Relaxed structures from a DFT study of Si on Ni's site in Ni (Fm-3m)

They can include metastable forms and reference structures, such as a clean host or a free molecule. Learned potentials proposed many of the starting structures, and made any amorphous part.

A periodic cell (Ni107Si, net moment 68.3 μB), relaxed in RPBE:
108
Lattice="0 -10.6589 0 -10.6589 0 0 0 0 -10.6589" pbc="T T T"
Ni 0 -10.648 -10.648
Ni -8.894 -8.882 -10.648
Ni -1.765 -8.882 -10.648
Ni 0 -7.117 -10.648
Ni -8.894 -10.648 -8.882
Ni -1.765 -10.648 -8.882
Ni -7.095 -8.882 -8.882
Ni -3.564 -8.882 -8.882
Si 0 -8.882 -8.882
Ni -8.894 -7.117 -8.882
Ni -5.329 -7.103 -8.882
Ni -1.765 -7.117 -8.882
Ni -7.102 -5.325 -8.882
Ni -3.557 -5.325 -8.882
Ni 0 -5.319 -8.882
Ni -8.88 -3.553 -8.882
Ni -5.329 -3.553 -8.882
Ni -1.779 -3.553 -8.882
Ni -7.102 -1.781 -8.882
Ni -3.557 -1.781 -8.882
Ni 0 -1.787 -8.882
Ni -5.329 -0.003 -8.882
Ni 0 -10.648 -7.117
Ni -8.894 -8.882 -7.117
Ni -5.329 -8.882 -7.103
Ni -1.765 -8.882 -7.117
Ni -7.109 -7.107 -7.107
Ni -3.55 -7.107 -7.107
Ni 0 -7.117 -7.117
Ni -8.883 -5.332 -7.107
Ni -5.329 -5.33 -7.104
Ni -1.776 -5.332 -7.107
Ni -7.107 -3.553 -7.104
Ni -3.552 -3.553 -7.104
Ni 0 -3.553 -7.103
Ni -8.883 -1.773 -7.107
Ni -5.329 -1.776 -7.104
Ni -1.776 -1.773 -7.107
Ni -7.109 0.001 -7.107
Ni -3.55 0.001 -7.107
Ni -7.102 -8.882 -5.325
Ni -3.557 -8.882 -5.325
Ni 0 -8.882 -5.319
Ni -8.883 -7.107 -5.332
Ni -5.329 -7.104 -5.33
Ni -1.776 -7.107 -5.332
Ni -7.107 -5.33 -5.33
Ni -3.552 -5.33 -5.33
Ni 0 -5.325 -5.325
Ni -8.881 -3.553 -5.33
Ni -5.329 -3.553 -5.329
Ni -1.778 -3.553 -5.33
Ni -7.107 -1.776 -5.33
Ni -3.552 -1.776 -5.33
Ni 0 -1.781 -5.325
Ni -8.883 0.001 -5.332
Ni -5.329 -0.002 -5.33
Ni -1.776 0.001 -5.332
Ni -8.88 -8.882 -3.553
Ni -5.329 -8.882 -3.553
Ni -1.779 -8.882 -3.553
Ni -7.107 -7.104 -3.553
Ni -3.552 -7.104 -3.553
Ni 0 -7.103 -3.553
Ni -8.881 -5.33 -3.553
Ni -5.329 -5.329 -3.553
Ni -1.778 -5.33 -3.553
Ni -7.106 -3.553 -3.553
Ni -3.553 -3.553 -3.553
Ni 0 -3.553 -3.553
Ni -8.881 -1.776 -3.553
Ni -5.329 -1.777 -3.553
Ni -1.778 -1.776 -3.553
Ni -7.107 -0.002 -3.553
Ni -3.552 -0.002 -3.553
Ni 0 -0.003 -3.553
Ni -7.102 -8.882 -1.781
Ni -3.557 -8.882 -1.781
Ni 0 -8.882 -1.787
Ni -8.883 -7.107 -1.773
Ni -5.329 -7.104 -1.776
Ni -1.776 -7.107 -1.773
Ni -7.107 -5.33 -1.776
Ni -3.552 -5.33 -1.776
Ni 0 -5.325 -1.781
Ni -8.881 -3.553 -1.776
Ni -5.329 -3.553 -1.777
Ni -1.778 -3.553 -1.776
Ni -7.107 -1.776 -1.776
Ni -3.552 -1.776 -1.776
Ni 0 -1.781 -1.781
Ni -8.883 0.001 -1.773
Ni -5.329 -0.002 -1.776
Ni -1.776 0.001 -1.773
Ni -5.329 -8.882 -0.003
Ni -7.109 -7.107 0.001
Ni -3.55 -7.107 0.001
Ni -8.883 -5.332 0.001
Ni -5.329 -5.33 -0.002
Ni -1.776 -5.332 0.001
Ni -7.107 -3.553 -0.002
Ni -3.552 -3.553 -0.002
Ni 0 -3.553 -0.003
Ni -8.883 -1.773 0.001
Ni -5.329 -1.776 -0.002
Ni -1.776 -1.773 0.001
Ni -7.109 0.001 0.001
Ni -3.55 0.001 0.001

A periodic cell (Ni107Si, net moment 64.6 μB), relaxed in PBEsol:
108
Lattice="0 -10.388 0 -10.388 0 0 0 0 -10.388" pbc="T T T"
Ni 0 -10.381 -10.381
Ni -8.664 -8.657 -10.381
Ni -1.724 -8.657 -10.381
Ni 0 -6.932 -10.381
Ni -8.664 -10.381 -8.657
Ni -1.724 -10.381 -8.657
Ni -6.917 -8.657 -8.657
Ni -3.472 -8.657 -8.657
Si 0 -8.657 -8.657
Ni -8.664 -6.932 -8.657
Ni -5.194 -6.923 -8.657
Ni -1.724 -6.932 -8.657
Ni -6.921 -5.189 -8.657
Ni -3.467 -5.189 -8.657
Ni 0 -5.185 -8.657
Ni -8.654 -3.463 -8.657
Ni -5.194 -3.463 -8.657
Ni -1.734 -3.463 -8.657
Ni -6.921 -1.736 -8.657
Ni -3.467 -1.736 -8.657
Ni 0 -1.74 -8.657
Ni -5.194 -0.003 -8.657
Ni 0 -10.381 -6.932
Ni -8.664 -8.657 -6.932
Ni -5.194 -8.657 -6.923
Ni -1.724 -8.657 -6.932
Ni -6.927 -6.926 -6.926
Ni -3.461 -6.926 -6.926
Ni 0 -6.932 -6.932
Ni -8.657 -5.196 -6.926
Ni -5.194 -5.194 -6.923
Ni -1.731 -5.196 -6.926
Ni -6.926 -3.463 -6.923
Ni -3.462 -3.463 -6.923
Ni 0 -3.463 -6.923
Ni -8.657 -1.73 -6.926
Ni -5.194 -1.731 -6.923
Ni -1.731 -1.73 -6.926
Ni -6.927 0 -6.926
Ni -3.461 0 -6.926
Ni -6.921 -8.657 -5.189
Ni -3.467 -8.657 -5.189
Ni 0 -8.657 -5.185
Ni -8.657 -6.926 -5.196
Ni -5.194 -6.923 -5.194
Ni -1.731 -6.926 -5.196
Ni -6.926 -5.195 -5.195
Ni -3.462 -5.195 -5.195
Ni 0 -5.189 -5.189
Ni -8.655 -3.463 -5.194
Ni -5.194 -3.463 -5.194
Ni -1.733 -3.463 -5.194
Ni -6.926 -1.731 -5.195
Ni -3.462 -1.731 -5.195
Ni 0 -1.736 -5.189
Ni -8.657 0 -5.196
Ni -5.194 -0.002 -5.194
Ni -1.731 0 -5.196
Ni -8.654 -8.657 -3.463
Ni -5.194 -8.657 -3.463
Ni -1.734 -8.657 -3.463
Ni -6.926 -6.923 -3.463
Ni -3.462 -6.923 -3.463
Ni 0 -6.923 -3.463
Ni -8.655 -5.194 -3.463
Ni -5.194 -5.194 -3.463
Ni -1.733 -5.194 -3.463
Ni -6.925 -3.463 -3.463
Ni -3.463 -3.463 -3.463
Ni 0 -3.463 -3.463
Ni -8.655 -1.731 -3.463
Ni -5.194 -1.732 -3.463
Ni -1.733 -1.731 -3.463
Ni -6.926 -0.002 -3.463
Ni -3.462 -0.002 -3.463
Ni 0 -0.003 -3.463
Ni -6.921 -8.657 -1.736
Ni -3.467 -8.657 -1.736
Ni 0 -8.657 -1.74
Ni -8.657 -6.926 -1.73
Ni -5.194 -6.923 -1.731
Ni -1.731 -6.926 -1.73
Ni -6.926 -5.195 -1.731
Ni -3.462 -5.195 -1.731
Ni 0 -5.189 -1.736
Ni -8.655 -3.463 -1.731
Ni -5.194 -3.463 -1.732
Ni -1.733 -3.463 -1.731
Ni -6.926 -1.731 -1.731
Ni -3.462 -1.731 -1.731
Ni 0 -1.736 -1.736
Ni -8.657 0 -1.73
Ni -5.194 -0.002 -1.731
Ni -1.731 0 -1.73
Ni -5.194 -8.657 -0.003
Ni -6.927 -6.926 0
Ni -3.461 -6.926 0
Ni -8.657 -5.196 0
Ni -5.194 -5.194 -0.002
Ni -1.731 -5.196 0
Ni -6.926 -3.463 -0.002
Ni -3.462 -3.463 -0.002
Ni 0 -3.463 -0.003
Ni -8.657 -1.73 0
Ni -5.194 -1.731 -0.002
Ni -1.731 -1.73 0
Ni -6.927 0 0
Ni -3.461 0 0
